Relaxed structures from a DFT study of Ti(CH3)2Cp2 adsorbed on Si-terminated TiSi(210) (axes b < c < a)

They can include metastable forms and reference structures, such as a clean host or a free molecule. Learned potentials proposed many of the starting structures, and made any amorphous part.

A slab (C12H16Si64Ti65), relaxed in rev-vdW-DF2 with the first 72 atoms held:
157
Lattice="13.9654 0 0 -0.3216 13.9617 0 0 0 27.5" pbc="T T F"
Si 6.966 1.031 6
Si 13.211 1.752 6
Si 3.394 4.522 6
Si 9.639 5.242 6
Si -0.178 8.012 6
Si 6.067 8.733 6
Si 10.216 11.503 6
Si 2.496 12.223 6
Ti 4.547 0.161 6.142
Ti 8.825 2.804 6.142
Ti 0.975 3.652 6.142
Ti 5.253 6.295 6.142
Ti 11.369 7.142 6.142
Ti 1.682 9.785 6.142
Ti 7.797 10.633 6.142
Ti 12.075 13.275 6.142
Ti 1.365 0.478 6.636
Ti 5.644 3.121 6.636
Ti 11.759 3.969 6.636
Ti 2.072 6.612 6.636
Ti 8.187 7.459 6.636
Ti 12.466 10.102 6.636
Ti 4.616 10.95 6.636
Ti 8.894 13.593 6.636
Si 10.945 1.531 6.778
Si 3.225 2.251 6.778
Si 7.373 5.021 6.778
Si 13.618 5.742 6.778
Si 3.802 8.511 6.778
Si 10.047 9.232 6.778
Si 0.23 12.002 6.778
Si 6.475 12.723 6.778
Si 1.505 2.589 8.426
Si 7.75 3.309 8.426
Si 11.899 6.079 8.426
Si 4.179 6.8 8.426
Si 8.327 9.57 8.426
Si 0.607 10.29 8.426
Si 4.755 13.06 8.426
Si 11.001 13.781 8.426
Ti 6.936 0.871 8.568
Ti 13.052 1.719 8.568
Ti 3.365 4.362 8.568
Ti 9.48 5.209 8.568
Ti 13.758 7.852 8.568
Ti 5.908 8.7 8.568
Ti 10.186 11.343 8.568
Ti 2.336 12.19 8.568
Ti 3.755 1.188 9.062
Ti 9.87 2.036 9.062
Ti 0.183 4.679 9.062
Ti 6.298 5.526 9.062
Ti 10.577 8.169 9.062
Ti 2.727 9.017 9.062
Ti 7.005 11.66 9.062
Ti 13.12 12.507 9.062
Si 1.336 0.318 9.204
Si 5.484 3.088 9.204
Si 11.73 3.809 9.204
Si 1.913 6.579 9.204
Si 8.158 7.299 9.204
Si 12.306 10.069 9.204
Si 4.586 10.79 9.204
Si 8.735 13.559 9.204
Si 13.582 0.656 10.852
Si 5.862 1.377 10.852
Si 10.01 4.146 10.852
Si 2.29 4.867 10.852
Si 6.438 7.637 10.852
Si 12.683 8.357 10.852
Si 2.866 11.127 10.852
Si 9.112 11.848 10.852
Ti 1.48 2.421 11.036
Ti 11.872 5.911 11.038
Ti 4.002 6.779 11.044
Ti 8.297 9.399 11.037
Ti 0.432 10.263 11.039
Ti 4.728 12.89 11.035
Ti 10.832 13.752 11.028
Ti 7.587 3.273 11.053
Ti 7.981 0.102 11.51
Ti 12.264 2.742 11.506
Ti 4.404 3.593 11.509
Ti 8.682 6.228 11.509
Ti 0.831 7.089 11.512
Ti 5.106 9.72 11.509
Ti 11.228 10.571 11.489
Ti 1.545 13.215 11.502
Si 3.631 1.118 11.621
Si 0.06 4.612 11.623
Si 6.223 5.401 11.628
Si 10.448 8.094 11.622
Si 2.644 8.902 11.637
Si 6.873 11.583 11.619
Si 9.818 1.897 11.681
Si 13.066 12.373 11.651
Ti 13.57 0.548 13.331
Ti 8.958 11.829 13.337
Ti 5.736 1.374 13.352
Ti 9.991 4.032 13.36
Ti 2.16 4.872 13.355
Ti 6.421 7.512 13.355
Ti 12.54 8.354 13.352
Ti 2.847 11.017 13.357
Si 11.406 12.663 13.421
Si 0.384 3.014 13.525
Si 4.611 5.692 13.535
Si 10.765 6.496 13.531
Si 1.017 9.209 13.542
Si 7.185 9.979 13.527
Si 3.635 13.484 13.517
Si 8.195 2.191 13.553
Ti 2.533 1.735 13.759
Ti 6.858 4.314 13.77
Ti 12.925 5.23 13.76
Ti 3.274 7.813 13.775
Ti 9.326 8.695 13.755
Ti 5.769 12.188 13.759
Ti 13.64 11.343 13.911
Ti 10.449 0.806 13.951
Si 11.15 10.389 14.124
Si 12.079 2.765 14.161
Si 4.387 3.416 14.189
Si 8.494 6.211 14.189
Si 0.806 6.92 14.188
Si 4.916 9.706 14.188
Si 1.371 13.228 14.159
Si 7.602 13.875 14.176
H 11.776 0.392 15.75
H 13.068 12.612 15.825
H 9.95 13.319 16.041
C 10.955 0.115 16.447
H 12.58 10.945 16.415
C 13.074 11.889 16.677
H 10.414 1.011 16.792
H 9.927 10.948 16.925
H 0.883 0.259 16.954
H 12.823 2.019 16.986
H 0.146 11.72 16.997
C 0.215 0.444 17.794
C 13.109 1.364 17.807
C 10.2 11.338 17.906
Ti 11.834 13.117 18.03
H 8.743 13.009 18.196
H 11.933 10.051 18.482
C 9.588 12.433 18.566
C 11.267 10.877 18.713
C 12.47 1.276 19.072
C -0.07 13.753 19.056
H 11.598 1.845 19.388
H 0.627 12.973 19.351
C 10.291 12.668 19.769
C 13.178 0.327 19.852
C 11.335 11.7 19.861
H 10.069 13.443 20.497
H 12.05 11.601 20.673
H 12.946 0.044 20.874

A slab (C12H16Si64Ti65), relaxed in rev-vdW-DF2 with the first 72 atoms held:
157
Lattice="13.9654 0 0 -0.3216 13.9617 0 0 0 27.5" pbc="T T F"
Si 6.966 1.031 6
Si 13.211 1.752 6
Si 3.394 4.522 6
Si 9.639 5.242 6
Si -0.178 8.012 6
Si 6.067 8.733 6
Si 10.216 11.503 6
Si 2.496 12.223 6
Ti 4.547 0.161 6.142
Ti 8.825 2.804 6.142
Ti 0.975 3.652 6.142
Ti 5.253 6.295 6.142
Ti 11.369 7.142 6.142
Ti 1.682 9.785 6.142
Ti 7.797 10.633 6.142
Ti 12.075 13.275 6.142
Ti 1.365 0.478 6.636
Ti 5.644 3.121 6.636
Ti 11.759 3.969 6.636
Ti 2.072 6.612 6.636
Ti 8.187 7.459 6.636
Ti 12.466 10.102 6.636
Ti 4.616 10.95 6.636
Ti 8.894 13.593 6.636
Si 10.945 1.531 6.778
Si 3.225 2.251 6.778
Si 7.373 5.021 6.778
Si 13.618 5.742 6.778
Si 3.802 8.511 6.778
Si 10.047 9.232 6.778
Si 0.23 12.002 6.778
Si 6.475 12.723 6.778
Si 1.505 2.589 8.426
Si 7.75 3.309 8.426
Si 11.899 6.079 8.426
Si 4.179 6.8 8.426
Si 8.327 9.57 8.426
Si 0.607 10.29 8.426
Si 4.755 13.06 8.426
Si 11.001 13.781 8.426
Ti 6.936 0.871 8.568
Ti 13.052 1.719 8.568
Ti 3.365 4.362 8.568
Ti 9.48 5.209 8.568
Ti 13.758 7.852 8.568
Ti 5.908 8.7 8.568
Ti 10.186 11.343 8.568
Ti 2.336 12.19 8.568
Ti 3.755 1.188 9.062
Ti 9.87 2.036 9.062
Ti 0.183 4.679 9.062
Ti 6.298 5.526 9.062
Ti 10.577 8.169 9.062
Ti 2.727 9.017 9.062
Ti 7.005 11.66 9.062
Ti 13.12 12.507 9.062
Si 1.336 0.318 9.204
Si 5.484 3.088 9.204
Si 11.73 3.809 9.204
Si 1.913 6.579 9.204
Si 8.158 7.299 9.204
Si 12.306 10.069 9.204
Si 4.586 10.79 9.204
Si 8.735 13.559 9.204
Si 13.582 0.656 10.852
Si 5.862 1.377 10.852
Si 10.01 4.146 10.852
Si 2.29 4.867 10.852
Si 6.438 7.637 10.852
Si 12.683 8.357 10.852
Si 2.866 11.127 10.852
Si 9.112 11.848 10.852
Ti 1.481 2.416 11.028
Ti 7.582 3.279 11.038
Ti 11.877 5.904 11.043
Ti 4.009 6.772 11.036
Ti 8.306 9.394 11.042
Ti 0.435 10.258 11.037
Ti 10.83 13.749 11.039
Ti 4.722 12.895 11.053
Ti 7.974 0.098 11.51
Ti 12.257 2.739 11.5
Ti 4.405 3.597 11.503
Ti 8.689 6.231 11.509
Ti 0.835 7.079 11.508
Ti 5.113 9.72 11.509
Ti 11.224 10.566 11.508
Ti 1.543 13.217 11.506
Si 9.798 1.908 11.626
Si 0.058 4.608 11.631
Si 6.232 5.402 11.621
Si 10.459 8.088 11.632
Si 2.655 8.89 11.624
Si 6.88 11.583 11.627
Si 13.045 12.376 11.621
Si 3.618 1.131 11.681
Ti 13.565 0.509 13.34
Ti 2.175 4.856 13.335
Ti 5.75 1.353 13.358
Ti 10.009 4.011 13.355
Ti 6.439 7.51 13.354
Ti 12.565 8.336 13.357
Ti 2.861 10.997 13.352
Ti 8.985 11.83 13.354
Si 8.194 2.189 13.532
Si 0.381 2.981 13.454
Si 4.626 5.69 13.521
Si 10.789 6.478 13.537
Si 1.05 9.17 13.525
Si 7.204 9.979 13.532
Si 11.434 12.654 13.528
Si 3.627 13.473 13.547
Ti 10.433 0.812 13.764
Ti 6.874 4.317 13.758
Ti 12.945 5.194 13.81
Ti 3.295 7.805 13.764
Ti 9.354 8.694 13.771
Ti 13.672 11.277 13.758
Ti 5.782 12.193 13.771
Ti 2.518 1.729 13.962
Si 4.438 3.415 14.149
Si 12.083 2.692 14.162
Si 8.514 6.207 14.188
Si 0.836 6.894 14.183
Si 4.935 9.699 14.188
Si 11.209 10.377 14.187
Si 1.351 13.144 14.161
Si 7.642 13.874 14.19
H 2.3 2.955 15.827
H 1.174 1.486 15.998
C 2.047 2.031 16.383
H 0.46 4.796 16.418
H 2.921 1.377 16.537
H 2.971 5.131 16.641
H 13.151 3.543 16.671
C -0.097 4.211 17.173
H 13.004 1.158 17.263
H 4.404 3.073 17.598
C 2.931 4.747 17.66
H 13.303 4.916 17.802
H 0.963 13.842 18.012
C 13.551 1.318 18.191
Ti 1.353 2.982 18.231
C 3.679 3.655 18.163
C 0.776 0.659 18.577
H 1.398 6.056 18.617
C 2.095 5.227 18.696
C 13.229 2.271 19.188
H 12.376 2.943 19.175
C 3.298 3.447 19.509
C 1.205 1.212 19.807
C 2.317 4.425 19.842
C 0.263 2.209 20.189
H 3.704 2.694 20.178
H 2.082 0.909 20.372
H 1.845 4.555 20.811
H 0.29 2.801 21.099

A slab (C12H16Si64Ti65), relaxed in rev-vdW-DF2 with the first 72 atoms held:
157
Lattice="13.9654 0 0 -0.3216 13.9617 0 0 0 27.5" pbc="T T F"
Si 6.966 1.031 6
Si 13.211 1.752 6
Si 3.394 4.522 6
Si 9.639 5.242 6
Si -0.178 8.012 6
Si 6.067 8.733 6
Si 10.216 11.503 6
Si 2.496 12.223 6
Ti 4.547 0.161 6.142
Ti 8.825 2.804 6.142
Ti 0.975 3.652 6.142
Ti 5.253 6.295 6.142
Ti 11.369 7.142 6.142
Ti 1.682 9.785 6.142
Ti 7.797 10.633 6.142
Ti 12.075 13.275 6.142
Ti 1.365 0.478 6.636
Ti 5.644 3.121 6.636
Ti 11.759 3.969 6.636
Ti 2.072 6.612 6.636
Ti 8.187 7.459 6.636
Ti 12.466 10.102 6.636
Ti 4.616 10.95 6.636
Ti 8.894 13.593 6.636
Si 10.945 1.531 6.778
Si 3.225 2.251 6.778
Si 7.373 5.021 6.778
Si 13.618 5.742 6.778
Si 3.802 8.511 6.778
Si 10.047 9.232 6.778
Si 0.23 12.002 6.778
Si 6.475 12.723 6.778
Si 1.505 2.589 8.426
Si 7.75 3.309 8.426
Si 11.899 6.079 8.426
Si 4.179 6.8 8.426
Si 8.327 9.57 8.426
Si 0.607 10.29 8.426
Si 4.755 13.06 8.426
Si 11.001 13.781 8.426
Ti 6.936 0.871 8.568
Ti 13.052 1.719 8.568
Ti 3.365 4.362 8.568
Ti 9.48 5.209 8.568
Ti 13.758 7.852 8.568
Ti 5.908 8.7 8.568
Ti 10.186 11.343 8.568
Ti 2.336 12.19 8.568
Ti 3.755 1.188 9.062
Ti 9.87 2.036 9.062
Ti 0.183 4.679 9.062
Ti 6.298 5.526 9.062
Ti 10.577 8.169 9.062
Ti 2.727 9.017 9.062
Ti 7.005 11.66 9.062
Ti 13.12 12.507 9.062
Si 1.336 0.318 9.204
Si 5.484 3.088 9.204
Si 11.73 3.809 9.204
Si 1.913 6.579 9.204
Si 8.158 7.299 9.204
Si 12.306 10.069 9.204
Si 4.586 10.79 9.204
Si 8.735 13.559 9.204
Si 13.582 0.656 10.852
Si 5.862 1.377 10.852
Si 10.01 4.146 10.852
Si 2.29 4.867 10.852
Si 6.438 7.637 10.852
Si 12.683 8.357 10.852
Si 2.866 11.127 10.852
Si 9.112 11.848 10.852
Ti 1.482 2.418 11.037
Ti 11.873 5.909 11.039
Ti 4.006 6.773 11.04
Ti 8.301 9.398 11.04
Ti 0.431 10.266 11.043
Ti 4.727 12.887 11.038
Ti 10.828 13.752 11.027
Ti 7.586 3.273 11.051
Ti 7.982 0.102 11.502
Ti 12.263 2.741 11.498
Ti 4.403 3.589 11.509
Ti 8.684 6.229 11.511
Ti 0.833 7.083 11.508
Ti 5.11 9.719 11.508
Ti 11.224 10.573 11.51
Ti 1.536 13.213 11.511
Si 3.628 1.112 11.625
Si 0.061 4.608 11.622
Si 6.226 5.399 11.627
Si 10.452 8.095 11.628
Si 2.65 8.895 11.629
Si 6.878 11.582 11.621
Si 13.045 12.385 11.624
Si 9.816 1.9 11.678
Ti 13.574 0.54 13.342
Ti 8.969 11.829 13.345
Ti 5.726 1.366 13.351
Ti 9.991 4.035 13.355
Ti 2.165 4.862 13.353
Ti 6.427 7.507 13.354
Ti 12.554 8.352 13.356
Ti 2.85 11.003 13.357
Si 8.182 2.193 13.533
Si 0.388 3.009 13.52
Si 4.615 5.684 13.53
Si 10.771 6.497 13.532
Si 1.039 9.179 13.534
Si 7.193 9.976 13.528
Si 11.422 12.669 13.481
Si 3.62 13.473 13.529
Ti 2.531 1.724 13.768
Ti 6.86 4.317 13.771
Ti 12.928 5.224 13.76
Ti 3.283 7.803 13.768
Ti 9.348 8.707 13.77
Ti 13.674 11.3 13.766
Ti 5.757 12.177 13.756
Ti 10.431 0.823 13.964
Si 12.088 2.768 14.146
Si 7.577 13.866 14.14
Si 4.386 3.411 14.189
Si 8.501 6.214 14.193
Si 0.817 6.904 14.188
Si 4.922 9.695 14.186
Si 11.2 10.4 14.186
Si 1.347 13.199 14.191
H 11.577 0.55 15.968
H 10.075 1.617 16.099
H 9.578 13.737 16.084
C 10.539 0.64 16.33
H 12.901 13.291 17.027
H 10.677 11.778 17.135
H 7.926 0.956 17.297
H 13.038 1.981 17.711
H 9.241 3.242 17.837
H 11.685 3.14 17.886
C 12.302 13.1 17.916
C 11.126 12.308 17.973
C 8.447 1.19 18.224
C 12.186 2.274 18.345
Ti 10.788 0.623 18.486
C 9.127 2.397 18.514
C 12.542 13.626 19.207
C 8.589 0.329 19.338
H 12.585 2.594 19.322
C 10.636 12.348 19.297
H 7.848 13.293 19.427
H 13.689 0.311 19.487
H 9.754 11.834 19.666
C 9.68 2.293 19.813
C 11.509 13.171 20.064
C 9.35 1.016 20.327
H 10.271 3.053 20.316
H 11.418 13.388 21.124
H 9.614 0.634 21.309

A slab (C12H16Si64Ti65), relaxed in rev-vdW-DF2 with the first 72 atoms held:
157
Lattice="13.9654 0 0 -0.3216 13.9617 0 0 0 27.5" pbc="T T F"
Si 6.966 1.031 6
Si 13.211 1.752 6
Si 3.394 4.522 6
Si 9.639 5.242 6
Si -0.178 8.012 6
Si 6.067 8.733 6
Si 10.216 11.503 6
Si 2.496 12.223 6
Ti 4.547 0.161 6.142
Ti 8.825 2.804 6.142
Ti 0.975 3.652 6.142
Ti 5.253 6.295 6.142
Ti 11.369 7.142 6.142
Ti 1.682 9.785 6.142
Ti 7.797 10.633 6.142
Ti 12.075 13.275 6.142
Ti 1.365 0.478 6.636
Ti 5.644 3.121 6.636
Ti 11.759 3.969 6.636
Ti 2.072 6.612 6.636
Ti 8.187 7.459 6.636
Ti 12.466 10.102 6.636
Ti 4.616 10.95 6.636
Ti 8.894 13.593 6.636
Si 10.945 1.531 6.778
Si 3.225 2.251 6.778
Si 7.373 5.021 6.778
Si 13.618 5.742 6.778
Si 3.802 8.511 6.778
Si 10.047 9.232 6.778
Si 0.23 12.002 6.778
Si 6.475 12.723 6.778
Si 1.505 2.589 8.426
Si 7.75 3.309 8.426
Si 11.899 6.079 8.426
Si 4.179 6.8 8.426
Si 8.327 9.57 8.426
Si 0.607 10.29 8.426
Si 4.755 13.06 8.426
Si 11.001 13.781 8.426
Ti 6.936 0.871 8.568
Ti 13.052 1.719 8.568
Ti 3.365 4.362 8.568
Ti 9.48 5.209 8.568
Ti 13.758 7.852 8.568
Ti 5.908 8.7 8.568
Ti 10.186 11.343 8.568
Ti 2.336 12.19 8.568
Ti 3.755 1.188 9.062
Ti 9.87 2.036 9.062
Ti 0.183 4.679 9.062
Ti 6.298 5.526 9.062
Ti 10.577 8.169 9.062
Ti 2.727 9.017 9.062
Ti 7.005 11.66 9.062
Ti 13.12 12.507 9.062
Si 1.336 0.318 9.204
Si 5.484 3.088 9.204
Si 11.73 3.809 9.204
Si 1.913 6.579 9.204
Si 8.158 7.299 9.204
Si 12.306 10.069 9.204
Si 4.586 10.79 9.204
Si 8.735 13.559 9.204
Si 13.582 0.656 10.852
Si 5.862 1.377 10.852
Si 10.01 4.146 10.852
Si 2.29 4.867 10.852
Si 6.438 7.637 10.852
Si 12.683 8.357 10.852
Si 2.866 11.127 10.852
Si 9.112 11.848 10.852
Ti 1.484 2.413 11.043
Ti 7.58 3.282 11.037
Ti 11.876 5.906 11.04
Ti 4.006 6.768 11.038
Ti 0.436 10.261 11.04
Ti 4.731 12.887 11.027
Ti 10.831 13.751 11.039
Ti 8.295 9.404 11.051
Ti 7.976 0.106 11.495
Ti 12.258 2.741 11.508
Ti 4.405 3.585 11.511
Ti 8.684 6.229 11.509
Ti 0.831 7.078 11.508
Ti 5.115 9.727 11.503
Ti 11.224 10.57 11.511
Ti 1.542 13.21 11.511
Si 3.634 1.11 11.624
Si 9.801 1.912 11.622
Si 0.062 4.6 11.629
Si 6.224 5.398 11.626
Si 10.451 8.094 11.627
Si 2.652 8.888 11.622
Si 13.049 12.381 11.629
Si 6.871 11.601 11.675
Ti 5.745 1.365 13.343
Ti 2.852 10.985 13.347
Ti 13.579 0.526 13.357
Ti 10.007 4.021 13.354
Ti 2.166 4.847 13.357
Ti 6.429 7.502 13.352
Ti 12.555 8.343 13.354
Ti 9.001 11.826 13.354
Si 8.195 2.202 13.521
Si 0.384 2.995 13.534
Si 4.617 5.674 13.53
Si 10.773 6.49 13.531
Si 1.039 9.167 13.528
Si 7.201 9.975 13.534
Si 11.444 12.663 13.533
Si 3.634 13.456 13.48
Ti 10.442 0.828 13.759
Ti 2.535 1.714 13.765
Ti 6.862 4.315 13.769
Ti 12.922 5.207 13.768
Ti 3.275 7.783 13.757
Ti 9.355 8.703 13.772
Ti 13.687 11.292 13.77
Ti 5.78 12.19 13.953
Si 4.92 9.646 14.146
Si 7.682 13.891 14.136
Si 12.079 2.72 14.188
Si 4.395 3.396 14.191
Si 8.505 6.209 14.188
Si 0.812 6.889 14.185
Si 11.214 10.387 14.193
Si 1.371 13.182 14.189
H 5.3 13.257 15.879
H 6.617 11.963 16.069
H 4.844 11.52 16.305
C 5.607 12.308 16.362
H 4.485 1.162 16.941
H 6.999 1.254 17.131
H 8.375 0.123 17.311
H 2.942 12.75 17.265
H 8.491 11.602 17.545
C 7.512 0.572 17.829
H 6.367 9.961 17.77
C 4.418 0.6 17.873
C 3.466 13.306 18.041
C 7.814 11.547 18.396
Ti 5.834 12.955 18.429
C 6.69 10.692 18.509
H 7.898 1.175 18.667
C 4.988 0.979 19.111
H 5.547 1.89 19.302
C 3.657 12.895 19.381
C 7.873 12.356 19.555
C 6.043 10.979 19.734
H 3.279 11.98 19.828
H 8.617 13.119 19.761
C 4.399 13.912 20.048
H 5.157 10.482 20.118
C 6.777 12.012 20.384
H 4.684 13.914 21.095
H 6.555 12.441 21.357
